Relaxed crystal structures

Zn3Al2Ge3P8 (P-4), relaxed in r2SCAN:
{"group": "P-4", "cell": {"a": 5.46, "c": 10.77}, "sites": [["Al", "1a", 0, 0, 0], ["Al", "1c", 0.5, 0.5, 0], ["Zn", "1d", 0.5, 0.5, 0.5], ["Ge", "1b", 0, 0, 0.5], ["Zn", "2g", 0, 0.5, 0.2509], ["Ge", "2g", 0, 0.5, 0.748], ["P", "4h", 0.2554, 0.248, 0.1265], ["P", "4h", 0.2516, 0.7523, 0.3761]]}

AlGe2P (R3m), relaxed in r2SCAN:
{"group": "R3m", "cell": {"a": 3.941, "c": 19.452}, "sites": [["Al", "3a", 0, 0, 0], ["Ge", "3a", 0, 0, 0.1282], ["Ge", "3a", 0, 0, 0.5054], ["P", "3a", 0, 0, 0.6269]]}

AlGe2P (Pmm2), relaxed in r2SCAN:
{"group": "Pmm2", "cell": {"a": 3.944, "b": 27.604, "c": 5.58}, "sites": [["Al", "1a", 0, 0, 0], ["P", "1c", 0.5, 0, 0.2462], ["Al", "2h", 0.5, 0.0692, 0.5002], ["P", "2g", 0, 0.0697, 0.7464], ["Al", "2g", 0, 0.1392, 0.0023], ["P", "2h", 0.5, 0.1383, 0.2464], ["Al", "2h", 0.5, 0.208, 0.4968], ["P", "2g", 0, 0.2082, 0.7423], ["Ge", "2g", 0, 0.2811, 0.9702], ["Ge", "2h", 0.5, 0.2788, 0.2263], ["Ge", "2h", 0.5, 0.3538, 0.4559], ["Ge", "2g", 0, 0.3531, 0.7103], ["Ge", "2g", 0, 0.4265, 0.9584], ["Ge", "2h", 0.5, 0.427, 0.2118], ["Ge", "1d", 0.5, 0.5, 0.4582], ["Ge", "1b", 0, 0.5, 0.7115]]}

ZnAlGe5P3 (Imm2), relaxed in r2SCAN:
{"group": "Imm2", "cell": {"a": 3.923, "b": 3.93, "c": 27.599}, "sites": [["Zn", "2a", 0, 0, 0], ["P", "2b", 0, 0.5, 0.5476], ["Al", "2a", 0, 0, 0.5927], ["P", "2b", 0, 0.5, 0.1441], ["Ge", "2a", 0, 0, 0.1941], ["Ge", "2b", 0, 0.5, 0.746], ["Ge", "2a", 0, 0, 0.7981], ["Ge", "2b", 0, 0.5, 0.3502], ["Ge", "2a", 0, 0, 0.4024], ["P", "2b", 0, 0.5, 0.9516]]}

ZnGe5P2 (P-4m2), relaxed in r2SCAN:
{"group": "P-4m2", "cell": {"a": 3.927, "c": 11.099}, "sites": [["Zn", "1a", 0, 0, 0], ["P", "2g", 0, 0.5, 0.1178], ["Ge", "2f", 0.5, 0.5, 0.2412], ["Ge", "2g", 0, 0.5, 0.6296], ["Ge", "1d", 0, 0, 0.5]]}

Ga4Al3Ge14P7 (Pmm2), relaxed in r2SCAN:
{"group": "Pmm2", "cell": {"a": 3.94, "b": 27.566, "c": 5.568}, "sites": [["Al", "1a", 0, 0, 0], ["P", "1c", 0.5, 0, 0.2462], ["Ga", "2h", 0.5, 0.0692, 0.5002], ["P", "2g", 0, 0.0697, 0.7467], ["Al", "2g", 0, 0.1391, 0.0031], ["P", "2h", 0.5, 0.1384, 0.2473], ["Ga", "2h", 0.5, 0.2086, 0.4947], ["P", "2g", 0, 0.2078, 0.7415], ["Ge", "2g", 0, 0.2801, 0.9707], ["Ge", "2h", 0.5, 0.2786, 0.227], ["Ge", "2h", 0.5, 0.3535, 0.4594], ["Ge", "2g", 0, 0.3527, 0.7141], ["Ge", "2g", 0, 0.4263, 0.9613], ["Ge", "2h", 0.5, 0.4268, 0.215], ["Ge", "1d", 0.5, 0.5, 0.4612], ["Ge", "1b", 0, 0.5, 0.7149]]}

MoAlP (Fdd2), relaxed in r2SCAN:
{"group": "Fdd2", "cell": {"a": 4.654, "b": 8.806, "c": 8.021}, "sites": [["Mo", "8a", 0, 0, 0], ["Al", "8a", 0, 0, 0.3419], ["P", "8a", 0, 0, 0.672]]}

Ru2AlP (P21), relaxed in r2SCAN:
{"group": "P2_1", "cell": {"a": 4.84, "b": 4.783, "c": 4.655, "beta": 85.8}, "sites": [["Ru", "2a", 0.1187, 0.128, 0.8906], ["Ru", "2a", 0.3756, 0.8739, 0.3566], ["Al", "2a", 0.8362, 0.8516, 0.5856], ["P", "2a", 0.6797, 0.183, 0.1044]]}

Ga2Al3Ge10P5 (Pmm2), relaxed in r2SCAN:
{"group": "Pmm2", "cell": {"a": 3.941, "b": 19.694, "c": 5.573}, "sites": [["Al", "1a", 0, 0, 0], ["P", "1c", 0.5, 0, 0.2459], ["Al", "2h", 0.5, 0.0975, 0.502], ["P", "2g", 0, 0.0967, 0.746], ["Ga", "2g", 0, 0.195, 0.9936], ["P", "2h", 0.5, 0.1938, 0.2403], ["Ge", "2h", 0.5, 0.2949, 0.4699], ["Ge", "2g", 0, 0.2929, 0.7262], ["Ge", "2g", 0, 0.3975, 0.9588], ["Ge", "2h", 0.5, 0.3968, 0.2135], ["Ge", "1d", 0.5, 0.5, 0.4609], ["Ge", "1b", 0, 0.5, 0.7146]]}

AlGe2P (Pmm2), relaxed in r2SCAN:
{"group": "Pmm2", "cell": {"a": 3.944, "b": 35.486, "c": 5.579}, "sites": [["Al", "1a", 0, 0, 0], ["P", "1c", 0.5, 0, 0.2465], ["Al", "2h", 0.5, 0.0541, 0.5001], ["P", "2g", 0, 0.0539, 0.7463], ["Al", "2g", 0, 0.1078, 0.0004], ["P", "2h", 0.5, 0.1084, 0.2466], ["Al", "2h", 0.5, 0.1624, 0.5024], ["P", "2g", 0, 0.1616, 0.7466], ["Al", "2g", 0, 0.2158, 0.997], ["P", "2h", 0.5, 0.216, 0.2425], ["Ge", "2h", 0.5, 0.2727, 0.4703], ["Ge", "2g", 0, 0.2709, 0.7264], ["Ge", "2g", 0, 0.3293, 0.956], ["Ge", "2h", 0.5, 0.3287, 0.2104], ["Ge", "2h", 0.5, 0.3857, 0.4584], ["Ge", "2g", 0, 0.3863, 0.7119], ["Ge", "2g", 0, 0.4432, 0.9582], ["Ge", "2h", 0.5, 0.4429, 0.2115], ["Ge", "1d", 0.5, 0.5, 0.4581], ["Ge", "1b", 0, 0.5, 0.7114]]}
